Relaxed point defects in V3As2O9 (P4bm)

Each is one defect in a periodic cell, named by the atoms that it adds and removes. Nearby atoms may have rearranged, and its site needn't be the most stable one. Unless it was free, the lattice is the bulk crystal's, which may come from another functional.

One As vacancy (As11O54V18, net moment 7 μB), relaxed in r2SCAN+U:
83
Lattice="8.9377 0 -4.5968 0 -8.9377 -4.5967 -8.9377 -8.9376 -13.7904" pbc="T T T"
O -1.618 -16.817 -20.876
O 1.098 -16.249 -20.889
O -0.87 -14.28 -20.504
V 1.025 -14.428 -20.094
V -3.422 -16.83 -20.033
O 1.145 -14.515 -18.495
O -1.143 -12.226 -18.534
As -6.267 -16.047 -17.197
As 1.801 -11.574 -17.212
As -2.638 -10.694 -17.146
O -5.526 -11.765 -16.353
O -3.546 -14.987 -16.295
O -6.125 -14.449 -16.33
O -2.829 -12.312 -16.296
O -1.03 -10.602 -16.331
O 1.669 -9.986 -16.35
O -0.878 -14.232 -15.966
O -8.053 -12.52 -15.911
O 0.863 -12.499 -15.941
O -3.562 -9.797 -15.881
V -4.476 -13.413 -15.839
V 0.03 -8.959 -15.836
V -1.042 -12.567 -15.662
V -5.483 -9.96 -15.546
O -4.488 -13.379 -14.244
O 0.055 -9.003 -14.247
O -1.125 -12.434 -14.064
O 3.471 -10.024 -14.025
O -5.611 -10.076 -13.947
O -3.362 -7.805 -13.838
As 1.809 -11.611 -12.678
As -2.637 -10.732 -12.709
As 2.691 -7.162 -12.659
As 6.284 -10.738 -12.624
O -0.996 -10.598 -11.868
O -2.818 -12.313 -11.825
O -5.539 -11.778 -11.784
O 1.626 -10.011 -11.837
O -1.508 -8.059 -11.811
O 1.102 -7.376 -11.779
O 2.843 -5.569 -11.815
O -3.529 -9.742 -11.534
O 5.364 -9.823 -11.367
V -0.057 -8.903 -11.438
O 3.624 -8.07 -11.411
O -5.242 -8.036 -11.443
V 4.484 -4.483 -11.388
V -3.275 -7.694 -11.308
V 3.443 -9.97 -11.011
V -5.407 -9.933 -11.031
V 5.524 -7.91 -10.996
V 1.009 -5.505 -11.043
O -0.028 -8.962 -9.855
O 4.511 -4.508 -9.801
O -3.185 -7.728 -9.712
O 1.162 -5.639 -9.452
O 3.31 -10.073 -9.415
O 5.641 -7.778 -9.402
As -1.762 -6.277 -8.083
As 2.716 -7.16 -8.008
As 7.156 -6.286 -7.952
O -3.384 -6.129 -7.277
O -1.619 -7.891 -7.245
O 1.091 -7.319 -7.195
O 2.853 -5.547 -7.191
O 6.116 -3.402 -7.182
O 3.407 -2.835 -7.232
O 5.554 -6.108 -7.115
O -0.877 -5.364 -6.798
O 0.894 -3.606 -6.836
V 0.01 -8.937 -6.699
O 3.615 -8.052 -6.721
V 4.472 -4.46 -6.703
V 1.034 -5.503 -6.4
V -1.008 -3.45 -6.425
V 7.911 -3.433 -6.336
O -0.01 -8.916 -5.11
O 4.42 -4.414 -5.121
O 1.123 -5.595 -4.8
O -1.115 -3.313 -4.831
As 1.801 -2.685 -3.393
O -1.051 -1.636 -2.582
O 1.644 -1.067 -2.568
